Relaxed structures from a DFT study of an adlayer of SiH3 on Si-terminated Mo3Si(110)

They can include metastable forms and reference structures, such as a clean host or a free molecule. Learned potentials proposed many of the starting structures, and made any amorphous part.

A slab (H18Mo48Si30), relaxed in rev-vdW-DF2 with the first 32 atoms held:
96
Lattice="11.9807 0 0 -3.9936 11.2955 0 0 0 22.5" pbc="T T F"
Si 5.99 0 6
Si 9.984 1.412 6
Si 1.997 2.824 6
Si 5.99 4.236 6
Si -1.997 5.648 6
Si 1.997 7.06 6
Si 5.99 8.472 6
Si -1.997 9.884 6
Mo 0.499 0.706 6.865
Mo 3.494 0.706 6.865
Mo -0.499 3.53 6.865
Mo 8.486 3.53 6.865
Mo 4.493 6.354 6.865
Mo 7.488 6.354 6.865
Mo 0.499 9.178 6.865
Mo 3.494 9.178 6.865
Mo 7.987 0.706 7.729
Mo 5.99 2.118 7.729
Mo 3.994 3.53 7.729
Mo 1.997 4.942 7.729
Mo 0 6.354 7.729
Mo -1.997 7.766 7.729
Mo 7.987 9.178 7.729
Mo 5.99 10.589 7.729
Mo 1.498 2.118 8.594
Mo 10.483 2.118 8.594
Mo 6.489 4.942 8.594
Mo 9.485 4.942 8.594
Mo 2.496 7.766 8.594
Mo 5.491 7.766 8.594
Mo -1.498 10.589 8.594
Mo 1.498 10.589 8.594
Si 4.008 1.431 9.433
Si 7.992 2.827 9.427
Si 0.02 4.255 9.424
Si 3.981 5.633 9.414
Si 8.001 7.079 9.433
Si 0.005 8.475 9.427
Si 4.013 9.902 9.424
Si 7.974 11.281 9.414
Mo 6.546 0.781 10.307
Mo -1.441 6.429 10.308
Mo 9.441 0.644 10.369
Mo 5.435 3.465 10.368
Mo 2.539 3.584 10.356
Mo 1.454 6.292 10.369
Mo -2.552 9.113 10.368
Mo 6.533 9.232 10.356
Mo 1.994 0.698 11.111
Mo 0.001 2.116 11.116
Mo 9.995 3.569 11.124
Mo 7.99 4.954 11.115
Mo 5.987 6.346 11.111
Mo 3.995 7.763 11.115
Mo 2.008 9.216 11.124
Mo 0.003 10.601 11.115
Mo 7.595 2.259 12.116
Mo -0.393 7.906 12.116
Mo 4.415 1.925 12.155
Mo 0.394 4.799 12.229
Mo 3.574 5.073 12.165
Mo 8.409 7.573 12.155
Mo 4.387 10.446 12.23
Mo 7.568 10.72 12.165
Si 6.056 0.068 12.661
Si 9.981 1.521 12.704
Si 1.932 2.801 12.736
Si 5.928 4.277 12.745
Si -1.931 5.716 12.662
Si 1.994 7.169 12.704
Si 5.926 8.449 12.737
Si -2.059 9.924 12.745
H 4.552 1.681 14.039
H 7.776 2.116 13.999
H 3.657 4.889 13.969
H 0.245 5.02 14.007
H 8.545 7.331 14.04
H -0.213 7.764 14
H 7.65 10.537 13.969
H 4.238 10.668 14.007
Si 1.98 5.323 14.106
Si 5.974 10.971 14.106
Si 3.076 2.057 14.582
Si 7.041 3.431 14.563
Si 7.07 7.705 14.582
Si -0.945 9.081 14.563
H 8.182 4.211 15.137
H 0.197 9.86 15.135
H 2.622 0.76 15.168
H 6.616 6.408 15.168
H 1.994 5.236 15.591
H 5.987 10.884 15.591
H 6.259 2.782 15.659
H 3.477 3 15.67
H -1.728 8.433 15.66
H 7.469 8.648 15.671

A slab (H18Mo48Si30), relaxed in rev-vdW-DF2 with the first 32 atoms held:
96
Lattice="11.9807 0 0 -3.9936 11.2955 0 0 0 22.5" pbc="T T F"
Si 5.99 0 6
Si 9.984 1.412 6
Si 1.997 2.824 6
Si 5.99 4.236 6
Si -1.997 5.648 6
Si 1.997 7.06 6
Si 5.99 8.472 6
Si -1.997 9.884 6
Mo 0.499 0.706 6.865
Mo 3.494 0.706 6.865
Mo -0.499 3.53 6.865
Mo 8.486 3.53 6.865
Mo 4.493 6.354 6.865
Mo 7.488 6.354 6.865
Mo 0.499 9.178 6.865
Mo 3.494 9.178 6.865
Mo 7.987 0.706 7.729
Mo 5.99 2.118 7.729
Mo 3.994 3.53 7.729
Mo 1.997 4.942 7.729
Mo 0 6.354 7.729
Mo -1.997 7.766 7.729
Mo 7.987 9.178 7.729
Mo 5.99 10.589 7.729
Mo 1.498 2.118 8.594
Mo 10.483 2.118 8.594
Mo 6.489 4.942 8.594
Mo 9.485 4.942 8.594
Mo 2.496 7.766 8.594
Mo 5.491 7.766 8.594
Mo -1.498 10.589 8.594
Mo 1.498 10.589 8.594
Si 4.003 1.421 9.42
Si 7.982 2.827 9.418
Si 0.015 4.243 9.426
Si 3.983 5.638 9.421
Si 8.001 7.072 9.43
Si 0.004 8.471 9.428
Si 3.99 9.882 9.444
Si 7.982 11.293 9.444
Mo 9.435 0.644 10.291
Mo 6.555 0.778 10.322
Mo -1.442 6.408 10.304
Mo -2.544 9.108 10.339
Mo 6.511 9.248 10.311
Mo 5.441 3.479 10.351
Mo 2.544 3.562 10.366
Mo 1.458 6.305 10.364
Mo 2.003 0.693 11.125
Mo -0.003 2.126 11.144
Mo 9.986 3.532 11.138
Mo 7.991 4.939 11.132
Mo 6 6.359 11.115
Mo 3.998 7.751 11.134
Mo 1.989 9.189 11.121
Mo 0.007 10.604 11.123
Mo 8.421 7.586 12.117
Mo -0.397 7.875 12.117
Mo 4.399 1.968 12.197
Mo 7.597 2.269 12.187
Mo 0.377 4.793 12.183
Mo 3.614 5.099 12.173
Mo 4.361 10.466 12.23
Mo 7.553 10.749 12.206
Si 6.028 0.058 12.665
Si 9.885 1.337 12.655
Si 5.969 4.293 12.717
Si -1.934 5.708 12.663
Si 1.93 7.038 12.735
Si 6.009 8.559 12.698
Si -2.064 9.863 12.698
Si 2.059 2.829 12.752
Si 0.586 1.054 13.827
Si 3.282 8.891 13.832
H 4.206 2.117 13.974
H 7.689 2.148 13.992
H 0.256 4.862 13.99
H 3.748 5.039 13.973
H 8.483 7.366 14.03
H -0.149 7.832 14.01
H 4.373 10.47 14.005
H 7.554 10.704 13.977
Si 5.971 2.332 14.1
Si 2.003 4.918 14.089
Si 7.01 7.709 14.568
Si -1.009 9.073 14.57
H 1.707 0.593 14.729
H -0.25 1.947 14.711
H 4.085 7.978 14.727
H 2.159 9.354 14.722
H 6.57 6.378 15.089
H 0.03 9.944 15.192
H 5.966 2.239 15.584
H 2.012 4.929 15.575
H -1.808 8.375 15.62
H 7.358 8.645 15.678

A slab (H18Mo48Si30), relaxed in rev-vdW-DF2 with the first 32 atoms held:
96
Lattice="11.9807 0 0 -3.9936 11.2955 0 0 0 22.5" pbc="T T F"
Si 5.99 0 6
Si 9.984 1.412 6
Si 1.997 2.824 6
Si 5.99 4.236 6
Si -1.997 5.648 6
Si 1.997 7.06 6
Si 5.99 8.472 6
Si -1.997 9.884 6
Mo 0.499 0.706 6.865
Mo 3.494 0.706 6.865
Mo -0.499 3.53 6.865
Mo 8.486 3.53 6.865
Mo 4.493 6.354 6.865
Mo 7.488 6.354 6.865
Mo 0.499 9.178 6.865
Mo 3.494 9.178 6.865
Mo 7.987 0.706 7.729
Mo 5.99 2.118 7.729
Mo 3.994 3.53 7.729
Mo 1.997 4.942 7.729
Mo 0 6.354 7.729
Mo -1.997 7.766 7.729
Mo 7.987 9.178 7.729
Mo 5.99 10.589 7.729
Mo 1.498 2.118 8.594
Mo 10.483 2.118 8.594
Mo 6.489 4.942 8.594
Mo 9.485 4.942 8.594
Mo 2.496 7.766 8.594
Mo 5.491 7.766 8.594
Mo -1.498 10.589 8.594
Mo 1.498 10.589 8.594
Si 4.011 1.413 9.407
Si 7.98 2.801 9.414
Si 0.015 4.252 9.431
Si 3.977 5.625 9.446
Si 8.001 7.08 9.425
Si -0.016 8.468 9.423
Si 4.001 9.897 9.419
Si 7.982 11.294 9.408
Mo 5.459 3.462 10.316
Mo -1.463 6.421 10.344
Mo 6.536 9.245 10.328
Mo 9.432 0.64 10.364
Mo 6.558 0.753 10.367
Mo 2.545 3.574 10.364
Mo 1.448 6.299 10.357
Mo -2.561 9.13 10.372
Mo 2.001 0.736 11.105
Mo -0.001 2.11 11.116
Mo 9.982 3.529 11.099
Mo 7.978 4.932 11.131
Mo 5.989 6.363 11.116
Mo 4 7.777 11.117
Mo 1.995 9.17 11.135
Mo 0.011 10.601 11.112
Mo 4.402 1.988 12.12
Mo 0.424 4.76 12.106
Mo 3.605 5.045 12.149
Mo 7.593 10.752 12.147
Mo 7.595 2.294 12.215
Mo 8.376 7.623 12.228
Mo -0.428 7.895 12.153
Mo 4.398 10.413 12.222
Si 9.955 1.469 12.722
Si 5.944 4.23 12.669
Si 9.929 5.632 12.729
Si 1.928 7.083 12.741
Si 6.029 8.47 12.688
Si -1.99 10.015 12.71
Si 2.019 11.247 12.73
Si 2.002 2.807 12.833
H 4.303 2.164 13.923
H 7.751 2.112 13.989
H 0.565 4.52 13.985
H 3.841 4.992 14.047
H -0.357 7.721 13.965
H 8.224 7.848 14.001
H 4.241 10.592 13.998
H 7.71 10.613 13.95
Si 5.988 1.923 14.083
Si -2.02 8.167 14.103
Si 6.002 10.774 14.09
Si -0.913 4.849 14.553
Si 3.049 6.293 14.575
Si 1.806 1.984 15.04
H 10.619 3.532 15.094
H 4.15 7.141 15.129
H 2.51 0.664 15.151
H 0.386 1.77 15.473
H 5.952 2.057 15.564
H -2.009 8.083 15.589
H 6.031 10.685 15.574
H 2.267 5.661 15.678
H -0.513 5.768 15.663
H 2.443 2.921 16.026

A slab (H24Mo48Si32), relaxed in rev-vdW-DF2 with the first 32 atoms held:
104
Lattice="11.9807 0 0 -3.9936 11.2955 0 0 0 22.5" pbc="T T F"
Si 5.99 0 6
Si 9.984 1.412 6
Si 1.997 2.824 6
Si 5.99 4.236 6
Si -1.997 5.648 6
Si 1.997 7.06 6
Si 5.99 8.472 6
Si -1.997 9.884 6
Mo 0.499 0.706 6.865
Mo 3.494 0.706 6.865
Mo -0.499 3.53 6.865
Mo 8.486 3.53 6.865
Mo 4.493 6.354 6.865
Mo 7.488 6.354 6.865
Mo 0.499 9.178 6.865
Mo 3.494 9.178 6.865
Mo 7.987 0.706 7.729
Mo 5.99 2.118 7.729
Mo 3.994 3.53 7.729
Mo 1.997 4.942 7.729
Mo 0 6.354 7.729
Mo -1.997 7.766 7.729
Mo 7.987 9.178 7.729
Mo 5.99 10.589 7.729
Mo 1.498 2.118 8.594
Mo 10.483 2.118 8.594
Mo 6.489 4.942 8.594
Mo 9.485 4.942 8.594
Mo 2.496 7.766 8.594
Mo 5.491 7.766 8.594
Mo -1.498 10.589 8.594
Mo 1.498 10.589 8.594
Si 4.012 1.428 9.416
Si 7.972 2.811 9.424
Si 0.018 4.252 9.416
Si 3.978 5.635 9.424
Si 8.005 7.076 9.416
Si -0.015 8.459 9.424
Si 4.012 9.899 9.416
Si 7.972 11.283 9.424
Mo 9.434 0.653 10.364
Mo 6.534 0.76 10.356
Mo 5.441 3.477 10.364
Mo 2.54 3.584 10.356
Mo 1.447 6.301 10.364
Mo -1.453 6.408 10.356
Mo -2.546 9.124 10.364
Mo 6.534 9.232 10.356
Mo 1.999 0.731 11.096
Mo 0.011 2.123 11.111
Mo 9.986 3.555 11.096
Mo 7.999 4.947 11.111
Mo 5.992 6.379 11.096
Mo 4.005 7.771 11.111
Mo 1.999 9.203 11.096
Mo 0.012 10.595 11.111
Mo 4.415 1.951 12.158
Mo 7.563 2.243 12.157
Mo 0.422 4.775 12.158
Mo 3.569 5.067 12.157
Mo 8.409 7.599 12.157
Mo -0.425 7.891 12.157
Mo 4.416 10.423 12.157
Mo 7.563 10.715 12.157
Si 9.971 1.539 12.705
Si 5.978 4.364 12.705
Si 1.984 7.187 12.705
Si -2.01 10.012 12.705
Si 1.982 2.732 12.833
Si 9.97 5.555 12.833
Si 5.976 8.379 12.833
Si 1.982 11.203 12.833
H 4.248 2.199 13.929
H 0.257 5.021 13.929
H 8.244 7.846 13.929
H 4.25 10.67 13.929
H 7.631 2.101 13.98
H 3.64 4.927 13.98
H -0.355 7.75 13.98
H 7.635 10.575 13.98
Si 5.962 2.486 14.086
Si 1.97 5.309 14.085
Si -2.024 8.134 14.086
Si 5.964 10.956 14.085
Si 1.703 2.059 15.094
Si 9.692 4.882 15.095
Si 5.699 7.708 15.095
Si 1.706 10.529 15.095
H 1.889 0.574 15.157
H 9.875 3.397 15.159
H 5.879 6.222 15.159
H 1.891 9.044 15.159
H 0.342 2.388 15.631
H 5.924 2.436 15.572
H 8.33 5.214 15.629
H 1.932 5.26 15.571
H 4.339 8.042 15.633
H -2.063 8.085 15.572
H 0.344 10.858 15.628
H 5.925 10.906 15.571
H 2.724 2.68 16.002
H -1.267 5.502 16.002
H 6.724 8.325 16.001
H 2.726 11.152 16.002

A slab (H24Mo48Si32), relaxed in rev-vdW-DF2 with the first 32 atoms held:
104
Lattice="11.9807 0 0 -3.9936 11.2955 0 0 0 22.5" pbc="T T F"
Si 5.99 0 6
Si 9.984 1.412 6
Si 1.997 2.824 6
Si 5.99 4.236 6
Si -1.997 5.648 6
Si 1.997 7.06 6
Si 5.99 8.472 6
Si -1.997 9.884 6
Mo 0.499 0.706 6.865
Mo 3.494 0.706 6.865
Mo -0.499 3.53 6.865
Mo 8.486 3.53 6.865
Mo 4.493 6.354 6.865
Mo 7.488 6.354 6.865
Mo 0.499 9.178 6.865
Mo 3.494 9.178 6.865
Mo 7.987 0.706 7.729
Mo 5.99 2.118 7.729
Mo 3.994 3.53 7.729
Mo 1.997 4.942 7.729
Mo 0 6.354 7.729
Mo -1.997 7.766 7.729
Mo 7.987 9.178 7.729
Mo 5.99 10.589 7.729
Mo 1.498 2.118 8.594
Mo 10.483 2.118 8.594
Mo 6.489 4.942 8.594
Mo 9.485 4.942 8.594
Mo 2.496 7.766 8.594
Mo 5.491 7.766 8.594
Mo -1.498 10.589 8.594
Mo 1.498 10.589 8.594
Si 4.017 1.425 9.414
Si 7.971 2.804 9.416
Si 0.019 4.256 9.422
Si 3.982 5.634 9.445
Si 8.001 7.079 9.417
Si -0.009 8.465 9.417
Si 4.008 9.894 9.42
Si 7.972 11.284 9.42
Mo -1.456 6.422 10.335
Mo 9.432 0.648 10.358
Mo 6.537 0.751 10.36
Mo 5.456 3.472 10.359
Mo 2.539 3.579 10.357
Mo 1.453 6.294 10.365
Mo -2.55 9.137 10.364
Mo 6.535 9.232 10.361
Mo 2.01 0.738 11.096
Mo 0.012 2.114 11.101
Mo 9.98 3.546 11.08
Mo 7.979 4.943 11.102
Mo 5.985 6.391 11.115
Mo 4.004 7.784 11.135
Mo 2 9.183 11.117
Mo 0.017 10.593 11.111
Mo 0.396 4.743 12.096
Mo 3.57 5.046 12.135
Mo -0.419 7.897 12.143
Mo 7.57 10.728 12.145
Mo 4.433 1.95 12.153
Mo 7.571 2.244 12.152
Mo 8.405 7.624 12.162
Mo 4.418 10.425 12.167
Si 9.975 1.544 12.694
Si 5.977 4.349 12.7
Si 9.915 5.64 12.713
Si 1.933 7.099 12.733
Si -1.995 10.03 12.713
Si 2.004 2.788 12.821
Si 1.98 11.196 12.84
Si 5.977 8.404 12.871
H 4.271 2.192 13.927
H -0.331 7.711 13.948
H 8.293 7.859 13.932
H 4.267 10.676 13.941
H 7.655 2.104 13.975
H 0.452 4.42 13.971
H 3.71 4.86 14.02
H 7.649 10.6 13.969
Si 5.98 2.465 14.083
Si -1.999 8.162 14.081
Si 5.978 10.973 14.08
Si -1.002 4.804 14.549
Si 2.803 6.064 14.586
Si 1.829 2.012 15.049
H 10.473 3.492 15.05
H 2.27 0.584 15.106
Si 1.77 10.514 15.107
Si 6.137 7.973 15.231
H 2.019 9.037 15.166
H 6.307 6.494 15.412
H 3.801 6.82 15.383
H 1.904 5.336 15.523
H 0.433 2.074 15.595
H 5.939 2.42 15.569
H -2.005 8.047 15.563
H 5.945 10.97 15.566
H -0.581 5.687 15.679
H 0.412 10.782 15.683
H 7.371 8.632 15.775
H 2.714 2.8 15.971
H 2.788 11.171 15.993
H 5.006 8.454 16.087

A slab (H24Mo48Si32), relaxed in rev-vdW-DF2 with the first 32 atoms held:
104
Lattice="11.9807 0 0 -3.9936 11.2955 0 0 0 22.5" pbc="T T F"
Si 5.99 0 6
Si 9.984 1.412 6
Si 1.997 2.824 6
Si 5.99 4.236 6
Si -1.997 5.648 6
Si 1.997 7.06 6
Si 5.99 8.472 6
Si -1.997 9.884 6
Mo 0.499 0.706 6.865
Mo 3.494 0.706 6.865
Mo -0.499 3.53 6.865
Mo 8.486 3.53 6.865
Mo 4.493 6.354 6.865
Mo 7.488 6.354 6.865
Mo 0.499 9.178 6.865
Mo 3.494 9.178 6.865
Mo 7.987 0.706 7.729
Mo 5.99 2.118 7.729
Mo 3.994 3.53 7.729
Mo 1.997 4.942 7.729
Mo 0 6.354 7.729
Mo -1.997 7.766 7.729
Mo 7.987 9.178 7.729
Mo 5.99 10.589 7.729
Mo 1.498 2.118 8.594
Mo 10.483 2.118 8.594
Mo 6.489 4.942 8.594
Mo 9.485 4.942 8.594
Mo 2.496 7.766 8.594
Mo 5.491 7.766 8.594
Mo -1.498 10.589 8.594
Mo 1.498 10.589 8.594
Si 4.004 1.429 9.414
Si 7.966 2.818 9.427
Si 0.002 4.238 9.432
Si 7.975 7.056 9.447
Si 0.008 8.443 9.437
Si 3.99 9.886 9.442
Si 7.974 11.278 9.404
Si 4.009 5.661 9.464
Mo 9.455 0.666 10.308
Mo 6.509 0.76 10.347
Mo 2.536 3.593 10.3
Mo 1.499 6.25 10.333
Mo -1.445 6.389 10.31
Mo -2.534 9.107 10.29
Mo 6.518 9.236 10.341
Mo 5.421 3.494 10.364
Mo 1.984 0.703 11.088
Mo -0.032 2.107 11.103
Mo 9.971 3.504 11.142
Mo 7.998 4.933 11.137
Mo 1.987 9.198 11.144
Mo -0.045 10.593 11.088
Mo 5.985 6.363 11.182
Mo 3.993 7.793 11.209
Mo 8.391 7.622 12.132
Mo -0.369 7.905 12.132
Mo 4.428 10.567 12.114
Mo 7.577 10.757 12.077
Mo 4.333 1.967 12.172
Mo 7.6 2.251 12.164
Mo 0.445 4.755 12.171
Mo 3.635 4.884 12.366
Si 1.942 2.79 12.618
Si 5.918 0.046 12.71
Si 6.021 4.122 12.714
Si -1.943 5.717 12.688
Si 1.892 6.902 12.676
Si -2.01 9.79 12.663
Si 6.036 8.67 12.823
Si 10.03 1.429 12.867
Si 4.093 7 13.575
Si 7.406 5.986 13.764
Si 0.801 9.393 13.803
H 8.322 7.566 13.929
H -0.365 8.038 13.915
H 4.519 10.362 13.926
H 4.463 1.716 13.98
H 7.419 2.343 13.961
H 7.495 10.807 13.986
Si 7.737 0.611 14.08
H 0.571 4.647 14.085
H 3.527 4.957 14.159
H 6.018 8.52 14.324
Si 3.957 3.279 14.407
Si -0.783 5.322 14.634
H 6.241 6.388 14.648
Si -3.024 10.481 14.566
H 8.213 5.115 14.691
H 1.885 8.878 14.716
H -0.018 10.312 14.678
H 3.987 7.427 14.999
H 1.406 0.477 15.172
Si 10.409 1.645 15.242
H 2.762 2.971 15.271
H -0.192 2.185 15.437
H 5.085 3.496 15.378
H -1.274 4.248 15.534
H -0.285 6.452 15.466
H 7.675 0.613 15.564
H 8.58 9.48 15.607
H 10.369 0.292 15.896
H 9.429 2.51 15.968

A slab (H24Mo48Si32), relaxed in rev-vdW-DF2 with the first 32 atoms held:
104
Lattice="11.9807 0 0 -3.9936 11.2955 0 0 0 22.5" pbc="T T F"
Si 5.99 0 6
Si 9.984 1.412 6
Si 1.997 2.824 6
Si 5.99 4.236 6
Si -1.997 5.648 6
Si 1.997 7.06 6
Si 5.99 8.472 6
Si -1.997 9.884 6
Mo 0.499 0.706 6.865
Mo 3.494 0.706 6.865
Mo -0.499 3.53 6.865
Mo 8.486 3.53 6.865
Mo 4.493 6.354 6.865
Mo 7.488 6.354 6.865
Mo 0.499 9.178 6.865
Mo 3.494 9.178 6.865
Mo 7.987 0.706 7.729
Mo 5.99 2.118 7.729
Mo 3.994 3.53 7.729
Mo 1.997 4.942 7.729
Mo 0 6.354 7.729
Mo -1.997 7.766 7.729
Mo 7.987 9.178 7.729
Mo 5.99 10.589 7.729
Mo 1.498 2.118 8.594
Mo 10.483 2.118 8.594
Mo 6.489 4.942 8.594
Mo 9.485 4.942 8.594
Mo 2.496 7.766 8.594
Mo 5.491 7.766 8.594
Mo -1.498 10.589 8.594
Mo 1.498 10.589 8.594
Si 0.001 0.003 9.431
Si 3.994 1.417 9.42
Si 7.978 2.815 9.43
Si 0.011 4.237 9.449
Si 3.986 5.639 9.441
Si 7.987 7.071 9.435
Si -0.01 8.461 9.413
Si 3.99 9.879 9.454
Mo 9.439 0.671 10.305
Mo 6.545 0.753 10.321
Mo 5.458 3.454 10.305
Mo 1.472 6.316 10.334
Mo -1.459 6.422 10.327
Mo -2.545 9.127 10.336
Mo 6.524 9.249 10.29
Mo 2.547 3.6 10.37
Mo 2.011 0.693 11.115
Mo 0.008 2.094 11.14
Mo 9.95 3.531 11.111
Mo 7.956 4.924 11.109
Mo 1.957 9.152 11.122
Mo 0.002 10.575 11.117
Mo 5.966 6.333 11.153
Mo 3.978 7.746 11.198
Mo 4.434 1.946 12.073
Mo 0.357 4.819 12.102
Mo 8.353 7.653 12.11
Mo -0.44 7.898 12.141
Mo 7.558 10.71 12.112
Mo 3.605 5.03 12.228
Mo 4.433 10.428 12.168
Mo 7.562 2.234 12.287
Si 6.085 8.551 12.629
Si 9.903 1.276 12.678
Si 2.059 2.816 12.718
Si 5.963 4.152 12.682
Si 9.964 5.663 12.679
Si -1.969 9.84 12.729
Si 2.083 11.254 12.691
Si 1.965 6.971 12.8
Si -0.604 3.071 13.608
Si 3.579 8.818 13.839
H 7.123 1.81 13.947
H 0.142 4.625 13.89
H -0.814 7.952 13.948
H 4.151 1.809 13.976
H 8.133 7.777 13.975
H 4.452 10.419 13.958
H 7.403 10.951 14.009
H 3.668 5.307 14.081
H 9.97 3.522 14.494
Si 8.82 6.42 14.519
Si 4.928 0.56 14.566
Si 8.529 2.643 14.584
Si 2.831 4.023 14.598
Si 0.569 7.383 14.612
Si -3.128 10.56 14.579
H 4.421 7.939 14.735
H 2.492 9.313 14.746
H 0.022 2.405 14.802
H 7.63 5.676 15.017
H -0.182 10.998 15.065
H 1.301 0.545 15.212
H 0.066 6.225 15.399
H 9.059 1.539 15.459
H 3.818 3.347 15.495
H 1.827 4.702 15.469
H 7.81 3.539 15.554
H 0.773 8.525 15.555
H 8.466 9.57 15.628
H 5.655 1.21 15.702
H -2.402 7.03 15.653

A slab (H30Mo48Si34), relaxed in rev-vdW-DF2 with the first 32 atoms held:
112
Lattice="11.9807 0 0 -3.9936 11.2955 0 0 0 22.5" pbc="T T F"
Si 5.99 0 6
Si 9.984 1.412 6
Si 1.997 2.824 6
Si 5.99 4.236 6
Si -1.997 5.648 6
Si 1.997 7.06 6
Si 5.99 8.472 6
Si -1.997 9.884 6
Mo 0.499 0.706 6.865
Mo 3.494 0.706 6.865
Mo -0.499 3.53 6.865
Mo 8.486 3.53 6.865
Mo 4.493 6.354 6.865
Mo 7.488 6.354 6.865
Mo 0.499 9.178 6.865
Mo 3.494 9.178 6.865
Mo 7.987 0.706 7.729
Mo 5.99 2.118 7.729
Mo 3.994 3.53 7.729
Mo 1.997 4.942 7.729
Mo 0 6.354 7.729
Mo -1.997 7.766 7.729
Mo 7.987 9.178 7.729
Mo 5.99 10.589 7.729
Mo 1.498 2.118 8.594
Mo 10.483 2.118 8.594
Mo 6.489 4.942 8.594
Mo 9.485 4.942 8.594
Mo 2.496 7.766 8.594
Mo 5.491 7.766 8.594
Mo -1.498 10.589 8.594
Mo 1.498 10.589 8.594
Si 0.016 0.005 9.446
Si 7.972 2.807 9.431
Si 0.005 4.233 9.438
Si 3.99 5.649 9.421
Si 7.995 7.072 9.432
Si -0.014 8.472 9.427
Si 3.985 9.874 9.44
Si 3.993 1.414 9.453
Mo 9.45 0.661 10.283
Mo 6.538 0.752 10.344
Mo 5.487 3.496 10.312
Mo 2.547 3.595 10.311
Mo 1.47 6.323 10.303
Mo -1.458 6.427 10.317
Mo 6.52 9.233 10.281
Mo -2.545 9.136 10.367
Mo 9.932 3.543 11.08
Mo 7.951 4.928 11.134
Mo 5.957 6.318 11.137
Mo 1.974 9.179 11.144
Mo 1.995 0.661 11.204
Mo -0.022 2.087 11.157
Mo 3.977 7.735 11.195
Mo 0.037 10.568 11.156
Mo 4.493 1.985 12.048
Mo 0.353 4.825 12.04
Mo 3.57 5.001 12.136
Mo 8.334 7.569 12.116
Mo -0.424 7.906 12.128
Mo 4.41 10.437 12.089
Mo 7.509 10.672 12.143
Mo 7.57 2.25 12.268
Si 9.899 1.26 12.64
Si 2.026 2.847 12.615
Si 6.081 8.522 12.607
Si -1.958 5.664 12.665
Si 1.967 6.922 12.753
Si -2.087 9.74 12.801
Si 6.076 0.036 12.855
Si 5.979 4.231 12.921
Si -0.517 3.04 13.584
Si 3.18 0.547 13.668
Si 3.643 8.725 13.734
H 4.351 1.774 13.841
H 0.175 4.598 13.834
H 3.348 5.278 13.946
H 4.408 10.318 13.885
H 7.16 1.894 13.966
H 7.997 7.463 13.984
H -0.604 8.105 13.97
H 7.185 10.954 13.967
H 10.117 3.492 14.432
Si 8.687 2.571 14.515
Si 2.8 3.883 14.531
H -0.129 10.82 14.539
Si 9.151 6.533 14.586
Si 0.65 7.294 14.613
H 2.484 9.174 14.579
Si -3.511 10.206 14.626
H 2.232 1.177 14.654
H 4.469 7.942 14.718
H 0.112 2.378 14.778
H 6.324 6.613 15.07
Si 5.822 5.209 15.165
Si 6.048 0.001 15.3
H 3.824 3.167 15.341
H 0.04 6.121 15.299
H 9.245 1.479 15.383
H 8.375 5.599 15.439
H 7.869 9.083 15.399
H 8.116 3.538 15.499
H 1.814 4.521 15.457
H -2.093 7.475 15.476
H -3.152 11.272 15.606
H 5.571 1.376 15.691
H 4.432 5.408 15.69
H 0.958 8.31 15.661
H 3.492 11.215 15.725
H 1.3 10.342 16.169
H 6.525 4.502 16.282

A slab (H30Mo48Si34), relaxed in rev-vdW-DF2 with the first 32 atoms held:
112
Lattice="11.9807 0 0 -3.9936 11.2955 0 0 0 22.5" pbc="T T F"
Si 5.99 0 6
Si 9.984 1.412 6
Si 1.997 2.824 6
Si 5.99 4.236 6
Si -1.997 5.648 6
Si 1.997 7.06 6
Si 5.99 8.472 6
Si -1.997 9.884 6
Mo 0.499 0.706 6.865
Mo 3.494 0.706 6.865
Mo -0.499 3.53 6.865
Mo 8.486 3.53 6.865
Mo 4.493 6.354 6.865
Mo 7.488 6.354 6.865
Mo 0.499 9.178 6.865
Mo 3.494 9.178 6.865
Mo 7.987 0.706 7.729
Mo 5.99 2.118 7.729
Mo 3.994 3.53 7.729
Mo 1.997 4.942 7.729
Mo 0 6.354 7.729
Mo -1.997 7.766 7.729
Mo 7.987 9.178 7.729
Mo 5.99 10.589 7.729
Mo 1.498 2.118 8.594
Mo 10.483 2.118 8.594
Mo 6.489 4.942 8.594
Mo 9.485 4.942 8.594
Mo 2.496 7.766 8.594
Mo 5.491 7.766 8.594
Mo -1.498 10.589 8.594
Mo 1.498 10.589 8.594
Si 3.992 1.42 9.445
Si 3.997 5.653 9.409
Si 7.979 7.047 9.441
Si 0.003 8.477 9.432
Si 4.003 9.888 9.425
Si 11.973 0.012 9.459
Si 7.986 2.813 9.451
Si 0.001 4.244 9.454
Mo 6.522 0.728 10.341
Mo 5.483 3.484 10.321
Mo 2.542 3.616 10.262
Mo 1.471 6.332 10.323
Mo -1.441 6.436 10.278
Mo -2.541 9.139 10.285
Mo 6.537 9.239 10.328
Mo 9.447 0.658 10.359
Mo 9.961 3.533 11.14
Mo 5.931 6.33 11.118
Mo 3.957 7.743 11.135
Mo 0.035 10.562 11.118
Mo 1.997 0.694 11.201
Mo 0.004 2.108 11.167
Mo 7.966 4.921 11.206
Mo 1.986 9.157 11.16
Mo 4.423 1.962 12.075
Mo 0.441 4.847 12.138
Mo 3.594 5.077 12.134
Mo 8.393 7.591 12.069
Mo 4.329 10.413 12.073
Mo 7.538 2.144 12.153
Mo -0.459 7.914 12.213
Mo 7.534 10.657 12.261
Si 2.094 2.992 12.566
Si -1.894 5.734 12.594
Si 6.044 8.442 12.667
Si -2.086 9.796 12.666
Si 10 1.364 12.775
Si 5.982 4.085 12.791
Si 1.958 7.016 12.878
Si 2 11.272 12.902
Si 2.891 0.801 13.681
Si -0.569 3.328 13.808
Si 7.505 5.95 13.755
H 8.306 7.495 13.844
H 4.302 1.763 13.87
H 0.444 4.806 13.922
H -0.267 7.548 13.94
H 4.063 10.372 13.918
H 7.143 2.133 13.952
H 3.316 5.117 13.977
H 7.048 10.792 13.966
Si 4.906 9.132 14.499
H -0.583 10.942 14.476
Si 8.631 1.898 14.583
Si 4.635 4.476 14.644
H 6.383 6.499 14.588
H 2.029 1.508 14.695
H 0.189 2.422 14.735
H 10.35 3.921 14.679
H 8.357 5.195 14.74
Si -1.487 8.473 14.671
Si 8.455 9.959 14.654
H 3.861 8.197 14.984
Si 1.779 7.048 15.272
Si 1.841 11.221 15.348
H 8.502 0.697 15.446
H 4.082 3.304 15.379
H -2.069 7.294 15.387
H 7.65 8.95 15.411
H 8.662 3.087 15.478
H 4.952 5.544 15.633
H 0.497 6.349 15.62
H -0.563 9.174 15.608
H 5.544 9.841 15.644
H -3.192 11.081 15.591
H 5.907 1.363 15.78
H 1.696 8.414 15.865
H 3.017 10.516 15.947
H 2.86 6.313 16.001
H 0.668 10.648 16.064
